Relaxed structures from a DFT study of these cases:
- the reaction O-H* + Ru(tmm)(CO)3 → O-Ru(CO)3(tmm·H)* (Ru(tmm)(CO)3 = tricarbonyl(trimethylenemethane)ruthenium) at a full inhibitor layer of butanethiol (bound by BuSH + OH* → C4H9S* + H2O; 3.3 per nm²), less one molecule per cell, on amorphous HfO2 with 6.7 OH per nm²
- the reaction Ru(tmm)(CO)3 → Ru(tmm)(CO)2* + CO (Ru(tmm)(CO)3 = tricarbonyl(trimethylenemethane)ruthenium) at a full inhibitor layer of butanethiol (bound by BuSH + OH* → C4H9S* + H2O; 3.3 per nm²), less one molecule per cell, on amorphous HfO2 with 6.7 OH per nm²
- tricarbonyl(trimethylenemethane)ruthenium adsorbed on a full inhibitor layer of butanethiol (bound by BuSH + OH* → C4H9S* + H2O; 3.3 per nm²), less one molecule per cell, on amorphous HfO2 with 6.7 OH per nm²
- the reaction [C4H9S]* + Ru(tmm)(CO)3 → [C4H9S]Ru(tmm)(CO)2* + CO (Ru(tmm)(CO)3 = tricarbonyl(trimethylenemethane)ruthenium) at a full inhibitor layer of butanethiol (bound by BuSH + OH* → C4H9S* + H2O; 3.3 per nm²), less one molecule per cell, on amorphous HfO2 with 6.7 OH per nm²
- the reaction [C4H9S]* + Ru(tmm)(CO)3 → [C4H9S]Ru(tmm)(CO)2* + CO (Ru(tmm)(CO)3 = tricarbonyl(trimethylenemethane)ruthenium) at a full inhibitor layer of butanethiol (bound by BuSH + OH* → C4H9S* + H2O; 3.3 per nm²) on amorphous HfO2 with 6.7 OH per nm²
- tricarbonyl(trimethylenemethane)ruthenium adsorbed on a full inhibitor layer of butanethiol (bound by BuSH + OH* → C4H9S* + H2O; 3.3 per nm²) on amorphous HfO2 with 6.7 OH per nm²
- the reaction O-H* + Ru(tmm)(CO)3 → O-Ru(CO)3(tmm·H)* (Ru(tmm)(CO)3 = tricarbonyl(trimethylenemethane)ruthenium) at a full inhibitor layer of butanethiol (bound by BuSH + OH* → C4H9S* + H2O; 3.3 per nm²) on amorphous HfO2 with 6.7 OH per nm²
- the reaction Ru(tmm)(CO)3 → Ru(tmm)(CO)2* + CO (Ru(tmm)(CO)3 = tricarbonyl(trimethylenemethane)ruthenium) at a full inhibitor layer of butanethiol (bound by BuSH + OH* → C4H9S* + H2O; 3.3 per nm²) on amorphous HfO2 with 6.7 OH per nm²

They can include metastable forms and reference structures, such as a clean host or a free molecule. Learned potentials proposed many of the starting structures, and made any amorphous part.

A slab (C19H44Hf28O63RuS3), relaxed in r2SCAN+rVV10 with the first 49 atoms held:
158
Lattice="11.0452 0 0 -0.3012 10.8186 0 0 0 32.5" pbc="T T F"
H 3.936 6.808 6
O 4.147 7.473 6.655
H 0.503 1.544 7.021
H 2.618 3.776 7.005
O 1.034 0.885 7.479
O 1.971 3.436 7.627
H 6.892 8.544 7.691
O 1.544 9.102 7.869
O 9.528 8.735 8.066
Hf 3.057 7.979 8.209
H 4.377 10.627 8.22
O 2.018 6.307 8.3
O 4.565 9.685 8.312
O 6.901 8.257 8.61
Hf -0.088 9.996 8.559
O 10.165 4.413 8.75
Hf 2.333 1.742 8.914
O 4.261 1.958 8.916
Hf 1.026 4.792 8.981
H 6.879 6.044 8.958
O 9.872 0.572 9.287
O 6.962 5.309 9.578
O 7.571 2.533 9.751
Hf 8.725 8.243 9.782
O 1.72 0.124 9.932
Hf 5.617 9.168 10.042
O 1.548 3.061 10.13
Hf 8.717 4.309 10.109
O 3.958 7.954 10.117
Hf 5.618 2.347 10.356
O 9.403 6.454 10.389
O 10.53 9.066 10.431
O 5.564 0.263 10.567
Hf 8.797 1.012 10.78
O 7.66 9.826 10.836
O 0.983 5.385 10.872
O 5.046 4.194 10.951
O 6.887 7.56 10.973
O 9.74 2.813 11.216
Hf 6.206 5.764 11.69
O 1.466 8.172 11.661
Hf 0.733 10.249 11.7
Hf -0.152 6.857 11.828
Hf 0.517 3.438 11.92
O 7.726 4.499 11.956
O 4.279 2.079 12.061
O 6.846 1.814 12.203
Hf 3.387 7.977 12.179
O 5.192 9.052 12.168
O 9.972 0.194 12.26
O 1.009 1.502 12.365
O 4.184 6.153 12.362
O 10.281 5.033 12.617
O 2.802 10.186 12.59
Hf 5.14 0.319 12.68
Hf 7.383 8.714 12.735
Hf 4.021 3.963 12.799
O 9.4 8.122 12.797
O 2.035 4.131 13.184
O 6.839 6.865 13.394
O 6.669 10.449 13.535
Hf 7.391 3.184 13.585
O 5.778 4.382 13.604
O 0.425 9.898 13.711
O 0.386 6.851 13.919
Hf 10.786 1.074 14.001
O 8.844 1.789 14.286
O -0.027 3.145 14.271
O 3.022 8.063 14.261
O 3.789 2.779 14.526
O 4.427 0.17 14.635
Hf 10.266 5.129 14.604
Hf 10.134 8.604 14.749
Hf 2.228 10.095 14.73
O 8.258 4.745 14.826
O 7.89 8.705 14.918
O 6.47 1.915 15.02
O 1.581 1.166 15.076
Hf 1.932 3.338 15.149
H 4.865 7.418 15.08
Hf 7.886 0.245 15.155
Hf 7.479 6.659 15.277
O 3.249 5.204 15.42
Hf 1.88 6.831 15.427
O 9.577 10.531 15.354
O 9.503 6.832 15.615
O 5.445 7.028 15.756
O 0.907 8.613 15.839
O 0.795 5.031 15.873
Hf 4.648 1.735 15.977
H 6.368 3.638 16.488
O 5.441 3.619 16.753
O 2.907 2.714 16.956
Hf 4.475 5.496 16.958
H 8.31 3.625 17.207
O 3.024 7.14 17.173
S 3.174 10.385 17.18
H 10.011 1.798 17.31
H 3.213 8.083 17.349
S 6.789 0.595 17.433
H 9.548 4.804 17.624
H 3.09 3.383 17.661
H 0.832 10.328 17.68
S 6.888 6.23 17.821
H 0.262 2.871 17.865
C 8.785 4.141 18.048
H 5.96 9.131 18.022
C 10.459 2.262 18.194
C 1.709 10.689 18.222
H 1.923 0.952 18.324
H 8.356 9.223 18.535
O 3.662 4.79 18.555
C 6.347 9.99 18.573
H 10.846 1.453 18.813
C 7.762 4.963 18.806
O 0.291 6.261 18.779
C 9.439 3.1 18.946
H 3.825 1.898 19.104
H 6.992 4.312 19.226
C 1.22 5.869 19.31
C 7.658 9.652 19.266
H 5.584 10.276 19.3
H 8.659 2.448 19.354
H 5.183 3.002 19.378
H 1.904 8.903 19.375
H 8.241 5.495 19.633
C 1.854 9.983 19.558
H 8.126 10.567 19.646
H 9.918 3.597 19.8
C 4.425 2.392 19.866
H 1.742 2.487 19.994
H 6.888 7.802 20.022
H 2.811 10.259 20.016
H -0.235 10.006 20.078
Ru 2.741 5.273 20.323
C 3.68 6.938 20.33
H 9.402 7.757 20.306
H 4.933 1.616 20.449
O 4.26 7.917 20.399
C 7.437 8.664 20.409
C 0.723 10.268 20.538
H 0.982 0.522 20.75
C 2.18 3.103 20.77
C 3.589 3.178 20.826
C 8.735 8.201 21.051
H 6.792 9.128 21.163
H 5.291 4.277 21.511
H 9.266 9.035 21.511
C 4.223 4.14 21.641
H 1.58 3.211 21.666
H 0.849 8.422 21.664
H 8.555 7.455 21.83
C 0.91 9.498 21.838
C 1.863 5.697 21.924
H 1.89 9.709 22.275
H 3.852 4.361 22.634
H 0.153 9.752 22.582
O 1.317 5.945 22.901

A slab (C12H38Hf28O60S3), relaxed in r2SCAN+rVV10 with the first 49 atoms held:
141
Lattice="11.0452 0 0 -0.3012 10.8186 0 0 0 30" pbc="T T F"
H 3.936 6.808 6
O 4.147 7.473 6.655
H 0.503 1.544 7.021
H 2.618 3.776 7.005
O 1.034 0.885 7.479
O 1.971 3.436 7.627
H 6.892 8.544 7.691
O 1.544 9.102 7.87
O 9.528 8.735 8.066
Hf 3.057 7.979 8.209
H 4.377 10.627 8.22
O 2.018 6.307 8.3
O 4.565 9.685 8.312
O 6.901 8.257 8.61
Hf -0.088 9.996 8.559
O 10.165 4.413 8.75
Hf 2.333 1.742 8.914
O 4.261 1.958 8.916
Hf 1.026 4.792 8.981
H 6.879 6.044 8.958
O 9.872 0.572 9.287
O 6.962 5.309 9.578
O 7.571 2.533 9.751
Hf 8.725 8.243 9.782
O 1.72 0.124 9.932
Hf 5.617 9.168 10.042
O 1.548 3.061 10.13
Hf 8.717 4.309 10.109
O 3.958 7.954 10.117
Hf 5.618 2.347 10.356
O 9.403 6.454 10.389
O 10.53 9.066 10.431
O 5.564 0.263 10.567
Hf 8.797 1.012 10.78
O 7.66 9.826 10.836
O 0.983 5.385 10.872
O 5.046 4.194 10.951
O 6.887 7.56 10.973
O 9.74 2.813 11.216
Hf 6.206 5.764 11.69
O 1.466 8.172 11.661
Hf 0.733 10.249 11.7
Hf -0.152 6.857 11.828
Hf 0.517 3.438 11.92
O 7.726 4.499 11.956
O 4.279 2.079 12.061
O 6.846 1.814 12.203
Hf 3.387 7.977 12.179
O 5.192 9.052 12.168
O 9.969 0.191 12.261
O 1.006 1.501 12.362
O 4.18 6.151 12.359
O 10.28 5.03 12.613
O 2.802 10.186 12.588
Hf 5.135 0.318 12.68
Hf 7.379 8.715 12.735
Hf 4.023 3.962 12.804
O 9.398 8.118 12.797
O 2.037 4.127 13.186
O 6.826 6.868 13.395
O 6.664 10.449 13.535
Hf 7.384 3.184 13.593
O 5.776 4.389 13.613
O 0.425 9.896 13.71
O 0.397 6.845 13.91
Hf 10.78 1.073 13.997
O 8.842 1.798 14.285
O -0.025 3.143 14.272
O 3.034 8.066 14.265
O 3.789 2.766 14.53
O 4.425 0.155 14.639
Hf 10.276 5.126 14.596
Hf 10.133 8.61 14.744
Hf 2.226 10.086 14.734
O 8.273 4.74 14.83
O 7.893 8.705 14.915
O 6.464 1.923 15.032
O 1.577 1.163 15.068
Hf 1.935 3.322 15.146
H 4.874 7.506 15.143
Hf 7.88 0.255 15.152
Hf 7.492 6.664 15.271
O 9.575 10.534 15.348
O 3.285 5.209 15.403
Hf 1.886 6.827 15.419
O 9.512 6.833 15.601
O 5.458 7.079 15.796
O 0.909 8.598 15.831
O 0.815 5.029 15.864
Hf 4.633 1.707 15.991
H 6.329 3.584 16.622
O 5.378 3.594 16.781
Hf 4.518 5.513 16.908
O 2.886 2.689 16.951
O 3.025 7.104 17.174
S 3.11 10.391 17.198
H 8.06 3.904 17.269
S 6.772 0.501 17.423
H 3.173 8.038 17.415
H 1.377 0.738 17.652
H 3.049 3.293 17.704
H 5.617 9.091 17.686
S 7.013 6.024 17.758
H 10.243 3.03 17.921
H 9.869 5.508 17.931
H 0.97 9.835 18.05
C 1.588 10.731 18.148
C 7.976 4.522 18.169
H 7.27 9.229 18.297
C 6.29 9.71 18.282
H 1.048 4.58 18.576
O 3.685 4.821 18.576
C 9.372 4.856 18.658
C 10.205 3.596 18.863
H 7.406 3.964 18.914
H 3.051 5.318 19.095
C 0.572 3.932 19.316
H 1.191 3.04 19.423
C 2.174 0.237 19.601
H 9.709 2.937 19.585
H 9.309 5.423 19.594
H 4.853 10.522 19.645
H 2.755 1.165 19.659
H 4.636 8.056 19.723
C 5.747 9.893 19.688
H 0.209 1.061 19.9
H 2.499 10.27 20.041
H 0.561 4.453 20.278
H 6.272 7.898 20.32
C 5.398 8.557 20.335
H 6.481 10.43 20.298
C 0.89 0.374 20.413
H 0.077 10.225 20.441
C 1.152 0.868 21.829
H 1.637 1.848 21.814
C 4.888 8.718 21.76
H 4.005 9.361 21.791
H 4.619 7.757 22.202
H 1.812 0.183 22.368
H 0.228 0.961 22.403
H 5.649 9.176 22.397

A slab (C12H38Hf28O60S3), relaxed in r2SCAN+rVV10 with the first 49 atoms held:
141
Lattice="11.0452 0 0 -0.3012 10.8186 0 0 0 30" pbc="T T F"
H 3.936 6.808 6
O 4.147 7.473 6.655
H 0.503 1.544 7.021
H 2.618 3.776 7.005
O 1.034 0.885 7.479
O 1.971 3.436 7.627
H 6.892 8.544 7.691
O 1.544 9.102 7.87
O 9.528 8.735 8.066
Hf 3.057 7.979 8.209
H 4.377 10.627 8.22
O 2.018 6.307 8.3
O 4.565 9.685 8.312
O 6.901 8.257 8.61
Hf -0.088 9.996 8.559
O 10.165 4.413 8.75
Hf 2.333 1.742 8.914
O 4.261 1.958 8.916
Hf 1.026 4.792 8.981
H 6.879 6.044 8.958
O 9.872 0.572 9.287
O 6.962 5.309 9.578
O 7.571 2.533 9.751
Hf 8.725 8.243 9.782
O 1.72 0.124 9.932
Hf 5.617 9.168 10.042
O 1.548 3.061 10.13
Hf 8.717 4.309 10.109
O 3.958 7.954 10.117
Hf 5.618 2.347 10.356
O 9.403 6.454 10.389
O 10.53 9.066 10.431
O 5.564 0.263 10.567
Hf 8.797 1.012 10.78
O 7.66 9.826 10.836
O 0.983 5.385 10.872
O 5.046 4.194 10.951
O 6.887 7.56 10.973
O 9.74 2.813 11.216
Hf 6.206 5.764 11.69
O 1.466 8.172 11.661
Hf 0.733 10.249 11.7
Hf -0.152 6.857 11.828
Hf 0.517 3.438 11.92
O 7.726 4.499 11.956
O 4.279 2.079 12.061
O 6.846 1.814 12.203
Hf 3.387 7.977 12.179
O 5.192 9.052 12.168
O 9.97 0.191 12.26
O 1.007 1.501 12.361
O 4.179 6.152 12.359
O 10.279 5.031 12.612
O 2.803 10.185 12.588
Hf 5.135 0.317 12.68
Hf 7.379 8.715 12.735
Hf 4.023 3.962 12.803
O 9.398 8.118 12.798
O 2.038 4.128 13.185
O 6.827 6.868 13.395
O 6.664 10.449 13.535
Hf 7.385 3.184 13.593
O 5.777 4.39 13.612
O 0.426 9.896 13.711
O 0.397 6.845 13.91
Hf 10.781 1.073 13.996
O 8.843 1.797 14.283
O -0.025 3.143 14.27
O 3.035 8.066 14.266
O 3.789 2.767 14.53
O 4.425 0.155 14.639
Hf 10.275 5.126 14.596
Hf 10.134 8.61 14.744
Hf 2.227 10.086 14.736
O 8.272 4.739 14.833
O 7.893 8.706 14.915
O 6.464 1.923 15.032
O 1.577 1.165 15.066
Hf 1.936 3.323 15.146
H 4.87 7.504 15.143
Hf 7.881 0.255 15.152
Hf 7.492 6.666 15.271
O 9.576 10.534 15.347
O 3.284 5.209 15.405
Hf 1.885 6.826 15.418
O 9.512 6.833 15.602
O 5.456 7.077 15.795
O 0.91 8.598 15.832
O 0.812 5.028 15.864
Hf 4.634 1.709 15.991
H 6.334 3.585 16.614
O 5.384 3.596 16.779
Hf 4.518 5.511 16.911
O 2.887 2.694 16.951
O 3.019 7.096 17.179
S 3.105 10.399 17.202
H 8.079 3.922 17.309
S 6.767 0.496 17.42
H 3.162 8.028 17.43
H 1.361 0.74 17.62
H 3.054 3.297 17.704
H 5.604 9.09 17.688
S 7.007 6.038 17.759
H 9.858 5.585 17.916
H 10.289 3.113 17.975
H 0.974 9.853 18.087
C 1.583 10.758 18.145
C 7.993 4.561 18.195
H 7.259 9.223 18.296
C 6.28 9.707 18.282
H 1.06 4.733 18.518
O 3.701 4.814 18.583
C 9.385 4.94 18.664
C 10.257 3.711 18.896
H 7.44 4.01 18.958
H 3.061 5.301 19.106
C 0.624 4.103 19.297
H 1.27 3.233 19.425
C 2.169 0.327 19.584
H 2.753 1.256 19.6
H 9.316 5.53 19.584
H 4.854 10.534 19.648
H 9.8 3.071 19.658
H 4.61 8.069 19.719
C 5.74 9.894 19.689
H 0.214 1.184 19.84
H 2.49 10.38 20.06
H 0.624 4.665 20.235
H 6.243 7.894 20.321
C 5.375 8.561 20.334
H 6.481 10.42 20.3
C 0.882 0.507 20.382
H 0.057 10.365 20.438
H 1.628 2.018 21.743
C 1.137 1.043 21.784
C 4.862 8.727 21.757
H 3.984 9.377 21.784
H 4.583 7.769 22.198
H 1.787 0.371 22.349
H 0.209 1.159 22.346
H 5.624 9.18 22.396

A slab (C19H44Hf28O63RuS3), relaxed in r2SCAN+rVV10 with the first 49 atoms held:
158
Lattice="11.0452 0 0 -0.3012 10.8186 0 0 0 32.5" pbc="T T F"
H 3.936 6.808 6
O 4.147 7.473 6.655
H 0.503 1.544 7.021
H 2.618 3.776 7.005
O 1.034 0.885 7.479
O 1.971 3.436 7.627
H 6.892 8.544 7.691
O 1.544 9.102 7.869
O 9.528 8.735 8.066
Hf 3.057 7.979 8.209
H 4.377 10.627 8.22
O 2.018 6.307 8.3
O 4.565 9.685 8.312
O 6.901 8.257 8.61
Hf -0.088 9.996 8.559
O 10.165 4.413 8.75
Hf 2.333 1.742 8.914
O 4.261 1.958 8.916
Hf 1.026 4.792 8.981
H 6.879 6.044 8.958
O 9.872 0.572 9.287
O 6.962 5.309 9.578
O 7.571 2.533 9.751
Hf 8.725 8.243 9.782
O 1.72 0.124 9.932
Hf 5.617 9.168 10.042
O 1.548 3.061 10.13
Hf 8.717 4.309 10.109
O 3.958 7.954 10.117
Hf 5.618 2.347 10.356
O 9.403 6.454 10.389
O 10.53 9.066 10.431
O 5.564 0.263 10.567
Hf 8.797 1.012 10.78
O 7.66 9.826 10.836
O 0.983 5.385 10.872
O 5.046 4.194 10.951
O 6.887 7.56 10.973
O 9.74 2.813 11.216
Hf 6.206 5.764 11.69
O 1.466 8.172 11.661
Hf 0.733 10.249 11.7
Hf -0.152 6.857 11.828
Hf 0.517 3.438 11.92
O 7.726 4.499 11.956
O 4.279 2.079 12.061
O 6.846 1.814 12.203
Hf 3.387 7.977 12.179
O 5.192 9.052 12.168
O 9.984 0.188 12.243
O 1.021 1.498 12.354
O 4.178 6.151 12.358
O 10.292 5.037 12.638
O 2.805 10.189 12.598
Hf 5.131 0.31 12.68
Hf 7.376 8.717 12.741
Hf 4.021 3.964 12.784
O 9.393 8.117 12.792
O 2.048 4.138 13.176
O 6.798 6.885 13.392
Hf 7.379 3.193 13.589
O 5.765 4.376 13.607
O 6.67 10.454 13.561
O 0.433 9.888 13.707
O 0.383 6.858 13.924
Hf 10.782 1.073 13.975
O -0.005 3.137 14.227
O 8.845 1.806 14.262
O 3.038 8.064 14.258
O 3.795 2.774 14.529
O 4.428 0.159 14.646
Hf 10.261 5.096 14.636
O 8.232 4.787 14.741
Hf 10.136 8.586 14.732
Hf 2.212 10.101 14.748
O 7.903 8.689 14.916
H 4.87 7.264 15.023
O 1.564 1.161 15.073
O 6.49 1.916 15.089
Hf 1.929 3.334 15.13
Hf 7.896 0.274 15.168
Hf 7.494 6.656 15.266
O 9.574 10.523 15.291
O 3.302 5.2 15.419
Hf 1.891 6.839 15.41
O 9.518 6.817 15.628
O 5.44 6.94 15.742
O 0.859 5.042 15.835
O 0.922 8.611 15.84
Hf 4.642 1.745 15.973
O 9.677 3.649 16.704
O 2.879 2.716 16.932
O 5.404 3.568 16.91
H 6.369 3.581 16.906
Hf 4.477 5.467 16.953
O 3.043 7.115 17.163
S 3.241 10.464 17.177
C 9.111 2.805 17.275
H 3.218 8.039 17.41
S 6.768 0.322 17.509
H 10.986 0.432 17.487
H 5.689 8.908 17.506
H 2.984 3.315 17.7
S 6.935 6.274 17.788
H 9.741 6.821 17.975
H 7.378 9.009 17.962
H 9.588 9.897 18.036
C 10.235 0.096 18.188
H 1.803 0.907 18.208
C 6.393 9.427 18.157
C 2.539 0.206 18.592
Ru 8.589 1.57 18.563
O 3.497 4.817 18.572
H 8.528 4.691 18.7
H 1.049 7.28 18.863
H 0.169 2.476 18.961
H 2.815 5.354 18.984
C 8.206 5.694 18.968
C 9.393 6.645 18.997
H 1.713 10.157 19.001
H 3.867 1.786 19.218
H 10.868 5.139 19.394
H 9.077 7.616 19.397
H 3.889 8.977 19.355
C 10.184 0.638 19.507
C 7.321 2.595 19.531
H 4.815 7.493 19.486
C 3.416 0.88 19.639
C 10.459 2.042 19.609
C 6.009 9.271 19.637
C 10.549 6.095 19.827
H 4.251 0.224 19.901
H 7.714 5.636 19.94
C 0.682 7.062 19.869
C 4.714 8.505 19.894
H 6.814 8.73 20.146
H 5.966 10.252 20.12
O 6.552 3.161 20.172
H 8.419 10.015 20.173
C 9.077 0.21 20.298
H 0.394 8.013 20.328
H 1.512 6.656 20.454
H 10.327 2.528 20.569
H 1.85 1.95 20.654
H 10.21 5.88 20.846
C 2.652 1.249 20.905
H 2.161 0.354 21.308
H 8.919 0.663 21.268
C 4.39 8.429 21.379
H 4.07 2.749 21.559
H 3.465 7.878 21.559
H 4.271 9.429 21.806
H 5.189 7.928 21.931
C 3.566 1.865 21.955
H 4.341 1.157 22.263
C 8.586 3.777 22.543
O 8.044 4.753 22.693
H 3.011 2.159 22.848

A slab (C18H44Hf28O62RuS3), relaxed in r2SCAN+rVV10 with the first 49 atoms held:
156
Lattice="11.0452 0 0 -0.3012 10.8186 0 0 0 32.5" pbc="T T F"
H 3.936 6.808 6
O 4.147 7.473 6.655
H 0.503 1.544 7.021
H 2.618 3.776 7.005
O 1.034 0.885 7.479
O 1.971 3.436 7.627
H 6.892 8.544 7.691
O 1.544 9.102 7.869
O 9.528 8.735 8.066
Hf 3.057 7.979 8.209
H 4.377 10.627 8.22
O 2.018 6.307 8.3
O 4.565 9.685 8.312
O 6.901 8.257 8.61
Hf -0.088 9.996 8.559
O 10.165 4.413 8.75
Hf 2.333 1.742 8.914
O 4.261 1.958 8.916
Hf 1.026 4.792 8.981
H 6.879 6.044 8.958
O 9.872 0.572 9.287
O 6.962 5.309 9.578
O 7.571 2.533 9.751
Hf 8.725 8.243 9.782
O 1.72 0.124 9.932
Hf 5.617 9.168 10.042
O 1.548 3.061 10.13
Hf 8.717 4.309 10.109
O 3.958 7.954 10.117
Hf 5.618 2.347 10.356
O 9.403 6.454 10.389
O 10.53 9.066 10.431
O 5.564 0.263 10.567
Hf 8.797 1.012 10.78
O 7.66 9.826 10.836
O 0.983 5.385 10.872
O 5.046 4.194 10.951
O 6.887 7.56 10.973
O 9.74 2.813 11.216
Hf 6.206 5.764 11.69
O 1.466 8.172 11.661
Hf 0.733 10.249 11.7
Hf -0.152 6.857 11.828
Hf 0.517 3.438 11.92
O 7.726 4.499 11.956
O 4.279 2.079 12.061
O 6.846 1.814 12.203
Hf 3.387 7.977 12.179
O 5.192 9.052 12.168
O 9.984 0.187 12.244
O 1.021 1.497 12.354
O 4.179 6.151 12.358
O 10.292 5.037 12.638
O 2.804 10.189 12.6
Hf 5.131 0.311 12.681
Hf 7.375 8.718 12.741
Hf 4.021 3.964 12.784
O 9.393 8.117 12.792
O 2.05 4.139 13.175
O 6.796 6.888 13.392
Hf 7.378 3.193 13.589
O 5.765 4.378 13.606
O 6.67 10.454 13.561
O 0.434 9.888 13.708
O 0.382 6.859 13.924
Hf 10.782 1.073 13.975
O -0.003 3.137 14.222
O 8.846 1.805 14.261
O 3.037 8.064 14.26
O 3.796 2.773 14.527
O 4.428 0.157 14.648
Hf 10.26 5.095 14.636
O 8.23 4.79 14.738
Hf 10.135 8.586 14.731
Hf 2.212 10.101 14.75
O 7.904 8.69 14.916
H 4.867 7.261 15.023
O 1.565 1.161 15.074
O 6.489 1.915 15.085
Hf 1.931 3.334 15.128
Hf 7.898 0.273 15.167
Hf 7.493 6.658 15.265
O 9.575 10.523 15.291
O 3.303 5.2 15.419
Hf 1.89 6.839 15.412
O 9.517 6.817 15.629
O 5.438 6.939 15.743
O 0.86 5.041 15.833
O 0.921 8.611 15.843
Hf 4.644 1.742 15.973
O 9.687 3.64 16.675
O 2.881 2.723 16.928
O 5.407 3.567 16.911
H 6.372 3.581 16.921
Hf 4.478 5.464 16.952
O 3.038 7.107 17.168
S 3.236 10.469 17.189
C 9.116 2.802 17.25
H 3.204 8.028 17.432
S 6.768 0.331 17.506
H 11.001 0.444 17.476
H 5.676 8.922 17.519
H 2.99 3.316 17.7
S 6.939 6.279 17.786
H 9.653 7.051 17.969
H 7.367 9.015 17.971
H 9.609 9.907 18.038
C 10.252 0.108 18.181
H 1.827 0.961 18.203
C 6.385 9.441 18.165
Ru 8.598 1.579 18.549
C 2.559 0.263 18.602
O 3.511 4.81 18.579
H 8.648 4.777 18.62
H 0.919 7.682 18.786
H 0.167 2.501 18.929
C 8.255 5.74 18.936
H 2.832 5.345 18.996
C 9.366 6.78 18.989
H 1.729 10.237 19.049
H 4.013 1.77 19.116
H -0.059 5.393 19.202
H 3.886 8.986 19.362
C 10.198 0.661 19.495
C 7.362 2.631 19.532
H 4.823 7.512 19.523
H 8.992 7.692 19.47
C 3.461 0.962 19.61
C 10.465 2.069 19.584
C 6.002 9.303 19.646
C 10.604 6.278 19.725
C 0.639 7.352 19.79
H 7.782 5.604 19.909
C 4.713 8.53 19.912
H 4.216 0.264 19.98
H 5.949 10.29 20.114
O 6.632 3.219 20.197
H 6.81 8.775 20.165
H 8.447 10.031 20.174
C 9.093 0.231 20.288
H 1.541 6.99 20.29
H 0.286 8.228 20.342
H 1.975 2.286 20.419
H 10.337 2.564 20.54
H 10.335 5.951 20.737
C 2.691 1.546 20.789
H 8.934 0.686 21.258
H 2.098 0.757 21.267
H 4.197 3.001 21.336
C 4.384 8.481 21.397
H 3.475 7.909 21.589
C 3.62 2.2 21.803
H 4.236 9.487 21.799
H 5.194 8.016 21.964
H 4.329 1.475 22.21
H 3.062 2.626 22.64
